Relaxed surfaces of SmInIr (P-62m)

Miller indices refer to the conventional cell with roughly a = 7.5 Å, c = 4.0 Å. A slab's termination, or an adsorbate's site, needn't be the most stable one. Unless it was free, the lattice is the bulk crystal's, which may come from another functional.

A (11-21) slab (9 In, 9 Ir and 9 Sm atoms), relaxed in RPBE with the first 9 atoms held:
27
Lattice="8.6588 0 0 -1.4498 8.5365 0 0 0 22.4284" pbc="T T F"
Ir 5.289 2.846 10.517
Ir 1.92 5.691 10.517
Sm 3.705 0.21 10.775
Sm -0.413 3.688 10.775
In 6.95 0.576 11.224
In -0.595 6.948 11.224
Sm 4.876 5.774 11.395
Ir 0.96 1.137 11.911
In 2.774 3.285 11.891
Ir 3.465 0.515 8.042
Ir -0.072 3.502 8.042
Sm 6.268 1.438 8.127
Sm 0.368 6.421 8.127
In 6.123 4.761 8.33
In 3.668 6.834 8.33
Sm 2.921 3.459 8.671
In 0.84 0.995 8.941
Ir 6.253 7.405 9.141
Ir 7.246 5.23 13.347
Ir 3.943 8.02 13.347
Sm 5.606 2.592 13.458
Sm 1.617 5.961 13.458
Sm 6.788 8.038 14.019
In 2.859 0.796 14.14
In 0.306 2.952 14.14
Ir 3.036 3.595 14.541
In 4.763 5.64 14.767

A (11-21) slab (9 In, 9 Ir and 9 Sm atoms), relaxed in RPBE with the first 15 atoms held:
27
Lattice="8.6588 0 0 -1.4498 8.5365 0 0 0 22.4284" pbc="T T F"
Ir 3.465 0.515 6.792
Ir -0.072 3.502 6.792
Sm 6.268 1.438 6.877
Sm 0.368 6.421 6.877
In 6.123 4.761 7.08
In 3.668 6.834 7.08
Sm 2.921 3.459 7.421
In 0.84 0.995 7.691
Ir 6.253 7.405 7.891
Ir 5.289 2.846 9.267
Ir 1.92 5.691 9.267
Sm 3.705 0.21 9.525
Sm -0.413 3.688 9.525
In 6.95 0.576 9.974
In -0.595 6.948 9.974
Sm 4.919 5.825 10.109
In 2.746 3.251 10.568
Ir 0.912 1.08 10.864
Ir 7.22 5.2 12.093
Ir 3.918 7.989 12.093
Sm 5.586 2.589 12.178
Sm 1.617 5.941 12.178
Sm 6.751 7.994 12.817
In 2.886 0.754 12.907
In 0.26 2.972 12.907
Ir 3.002 3.555 13.235
In 4.726 5.597 13.495

A (11-21) slab with C added as an adsorbate (1 C, 9 In, 9 Ir and 9 Sm atoms), relaxed in RPBE with the first 14 atoms held:
28
Lattice="8.6588 0 0 -1.4498 8.5365 0 0 0 22.4284" pbc="T T F"
In 4.763 5.64 6.411
Ir 3.036 3.595 6.638
In 2.859 0.796 7.038
In 0.306 2.952 7.038
Sm 6.788 8.038 7.159
Sm 5.606 2.592 7.72
Sm 1.617 5.961 7.72
Ir 7.246 5.23 7.831
Ir 3.943 8.02 7.831
Ir 0.96 1.137 9.267
In 2.774 3.285 9.287
Sm 4.876 5.774 9.783
In 6.95 0.576 9.954
In -0.595 6.948 9.954
Sm 3.698 0.275 10.445
Sm -0.348 3.692 10.445
Ir 5.339 2.824 10.688
Ir 1.889 5.736 10.687
In 0.703 0.833 11.948
Ir 6.13 7.258 12.068
Sm 3.049 3.612 12.402
In 6.296 4.622 12.881
In 3.502 6.981 12.882
Sm 6.326 1.403 13.109
Sm 0.323 6.474 13.109
Ir 3.069 0.758 13.432
Ir 0.236 3.151 13.435
C 1.677 1.985 13.881

A (11-21) slab with C added as an adsorbate (1 C, 9 In, 9 Ir and 9 Sm atoms), relaxed in RPBE with the first 14 atoms held:
28
Lattice="8.6588 0 0 -1.4498 8.5365 0 0 0 22.4284" pbc="T T F"
In 4.763 5.64 6.411
Ir 3.036 3.595 6.638
In 2.859 0.796 7.038
In 0.306 2.952 7.038
Sm 6.788 8.038 7.159
Sm 5.606 2.592 7.72
Sm 1.617 5.961 7.72
Ir 7.246 5.23 7.831
Ir 3.943 8.02 7.831
Ir 0.96 1.137 9.267
In 2.774 3.285 9.287
Sm 4.876 5.774 9.783
In 6.95 0.576 9.954
In -0.595 6.948 9.954
Sm 3.726 0.179 10.288
Sm -0.405 3.679 10.348
Ir 5.28 2.822 10.625
Ir 1.904 5.741 10.707
Ir 6.2 7.342 12.022
In 0.872 0.888 12.209
Sm 2.909 3.453 12.52
In 6.101 4.688 12.781
In 3.669 6.737 12.859
Sm 6.38 1.439 13.091
Ir -0.07 3.452 13.067
Sm 0.262 6.276 13.148
Ir 3.392 0.242 13.222
C 4.034 1.699 14.011

A (11-21) slab (9 In, 9 Ir and 9 Sm atoms), relaxed in RPBE with the first 14 atoms held:
27
Lattice="8.6588 0 0 -1.4498 8.5365 0 0 0 22.4284" pbc="T T F"
In 4.763 5.64 6.411
Ir 3.036 3.595 6.638
In 2.859 0.796 7.038
In 0.306 2.952 7.038
Sm 6.788 8.038 7.159
Sm 5.606 2.592 7.72
Sm 1.617 5.961 7.72
Ir 7.246 5.23 7.831
Ir 3.943 8.02 7.831
Ir 0.96 1.137 9.267
In 2.774 3.285 9.287
Sm 4.876 5.774 9.783
In 6.95 0.576 9.954
In -0.595 6.948 9.954
Sm 3.702 0.21 10.379
Sm -0.413 3.685 10.379
Ir 5.262 2.846 10.68
Ir 1.924 5.665 10.68
Ir 6.266 7.42 12.027
In 0.85 1.006 12.248
Sm 2.929 3.469 12.508
In 6.134 4.771 12.84
In 3.676 6.846 12.84
Sm 6.28 1.45 13.046
Sm 0.378 6.434 13.046
Ir 3.477 0.524 13.12
Ir -0.066 3.515 13.12
